Relaxed structures from a DFT study of these cases:
- the reaction Hf(THF)* + THF(g) → Hf(THF)2* at a top Hf atom (originally bonded to 4 O and 3 Cl) on chlorinated monoclinic HfO2(-111), with 9.2 Cl per nm²
- the reaction Hf(THF)2* + 4 Cl* → Hf vacancy + HfCl4(THF)2(g) at a top Hf atom (originally bonded to 4 O and 3 Cl) on chlorinated monoclinic HfO2(-111), with 9.2 Cl per nm²
- the reaction Hf* + 4 Cl* → Hf vacancy + HfCl4(g) at a top Hf atom (originally bonded to 4 O and 3 Cl) on chlorinated monoclinic HfO2(-111), with 9.2 Cl per nm²
- the reaction Hf* + 4 Cl* + 2 THF(g) → Hf vacancy + HfCl4(THF)2(g) at a top Hf atom (originally bonded to 4 O and 3 Cl) on chlorinated monoclinic HfO2(-111), with 9.2 Cl per nm²
- a top Hf atom (originally bonded to 4 O and 3 Cl) carrying 1 THF on chlorinated monoclinic HfO2(-111), with 9.2 Cl per nm²
- a top Hf atom (originally bonded to 4 O and 3 Cl) carrying 2 THF on chlorinated monoclinic HfO2(-111), with 9.2 Cl per nm²

They can include metastable forms and reference structures, such as a clean host or a free molecule. Learned potentials proposed many of the starting structures, and made any amorphous part.

A slab (C8Cl24H16Hf36O62), relaxed in r2SCAN+rVV10 with the first 42 atoms held:
146
Lattice="11.8704 0 0 -4.9449 11.0328 0 0 0 30" pbc="T T F"
Cl 4.511 2.11 6
Cl -1.092 5.788 6.001
Cl 5.171 9.465 6
Cl -0.351 2.509 6.469
Cl 5.913 6.187 6.468
Cl 0.31 9.863 6.469
Cl 7.944 3.608 6.684
Cl 2.34 7.286 6.684
Cl -3.265 10.963 6.684
Cl 7.888 0.628 6.99
Cl 2.283 4.305 6.99
Cl -3.322 7.982 6.99
O 10.39 0.469 8.192
Hf 9.594 2.335 8.177
O 4.785 4.146 8.191
Hf 3.989 6.012 8.177
O -0.821 7.824 8.192
Hf -1.616 9.69 8.177
Hf 3.752 2.41 8.281
Hf -1.853 6.087 8.281
Hf 4.413 9.765 8.281
O 4.139 0.48 8.472
O -1.466 4.158 8.473
O 4.799 7.835 8.473
Hf 6.124 0.074 8.667
Hf 0.519 3.752 8.666
Hf 6.784 7.429 8.666
O 1.78 2.051 8.759
O 8.045 5.729 8.76
O 2.44 9.406 8.759
Hf 0.452 0.42 8.874
Hf 6.717 4.098 8.874
Hf 1.112 7.775 8.874
O 5.896 2.092 9.122
O 0.29 5.77 9.121
O 6.556 9.447 9.121
O -0.585 2.196 9.509
O 5.681 5.873 9.509
O 0.076 9.551 9.509
O 8.383 2.891 9.671
O 2.777 6.569 9.671
O -2.828 10.246 9.671
O 3.764 2.928 10.368
O -1.873 6.584 10.402
O 4.444 10.288 10.38
O 6.617 0.199 10.738
O 1.002 3.853 10.729
O 7.283 7.551 10.743
O 0.234 0.275 10.996
O 6.49 3.98 10.965
O 0.879 7.645 10.994
Hf 5.46 2.01 11.226
Hf -0.16 5.697 11.245
Hf 6.105 9.367 11.267
O 4.84 7.756 11.391
O 4.203 0.4 11.477
O -1.407 4.095 11.521
Hf -0.281 2.289 11.629
Hf 5.976 5.969 11.574
Hf 8.507 3.517 11.727
Hf 2.91 7.18 11.732
Hf 0.383 9.652 11.656
Hf -2.678 10.808 11.697
O -1.556 9.03 11.833
Hf 8.387 0.105 11.932
O 9.662 1.707 11.859
Hf 2.78 3.77 11.938
O 4.073 5.357 11.88
Hf -2.838 7.422 11.994
O 1.787 1.811 12.302
O 2.445 9.202 12.266
O 7.941 5.524 12.383
O 7.227 1.992 12.471
O 1.587 5.574 12.471
O -3.961 9.263 12.565
O 4.496 2.822 12.809
O -1.098 6.581 12.858
O 5.152 10.171 12.866
O -0.169 2.703 13.639
O 0.469 10.076 13.665
O 3.04 7.229 13.777
O -2.281 10.937 13.828
O 8.88 3.617 13.871
Cl 5.854 6.856 13.946
O 7.993 0.066 13.996
O 2.528 3.743 14.062
O -3.173 7.335 14.173
Hf 1.525 1.669 14.414
Hf 2.248 9.042 14.448
O 0.271 0.08 14.539
Hf 7.651 2.006 14.647
O 6.466 3.865 14.559
Hf 1.927 5.711 14.613
Hf 4.562 3.156 14.743
Hf 7.816 5.399 14.69
Hf -3.415 9.369 14.705
O 0.065 5.042 14.793
Hf -1.069 6.886 14.82
Hf 5.124 10.635 14.81
O 0.878 7.497 14.908
O 5.726 1.45 15.057
O 9.711 1.53 15.14
Hf -1.308 3.507 15.116
O -1.471 8.882 15.136
Hf -0.631 10.893 15.19
O 3.315 1.72 15.43
O 3.851 9.283 15.523
O -2.219 5.337 15.578
Cl 3.954 5.2 16.115
Cl 6.567 9.04 16.303
Cl 0.437 2.521 16.632
Cl 1.1 9.968 16.732
Cl 7.08 5.991 16.903
Cl 8.118 2.857 16.955
Cl -2.562 10.602 16.955
Cl 1.117 5.977 17.477
H 5.194 3.109 17.625
H 2.811 8.03 17.706
H 2.753 3.211 17.84
H 4.027 10.045 18
H 4.392 7.297 18.07
C 3.619 7.975 18.429
H 4.907 1.677 18.628
C 4.784 2.76 18.579
C 3.338 3.167 18.755
C 4.134 9.345 18.828
H 5.198 5.496 18.915
H 5.187 9.301 19.113
O 3.395 4.537 19.302
H 2.821 2.549 19.488
H 6.554 3.613 19.55
C 5.482 3.507 19.714
C 4.783 4.847 19.687
O 3.04 7.398 19.666
H 2.27 10.02 19.706
Hf 1.6 5.707 19.945
Cl 0.315 3.739 20
C 3.265 9.704 20.029
Cl -0.076 7.287 20.446
H 4.742 5.358 20.646
H 5.312 3.003 20.668
H 3.698 10.484 20.655
C 3.173 8.386 20.752
H 4.084 8.139 21.304
H 2.309 8.277 21.4
Cl 2.482 5.505 22.139
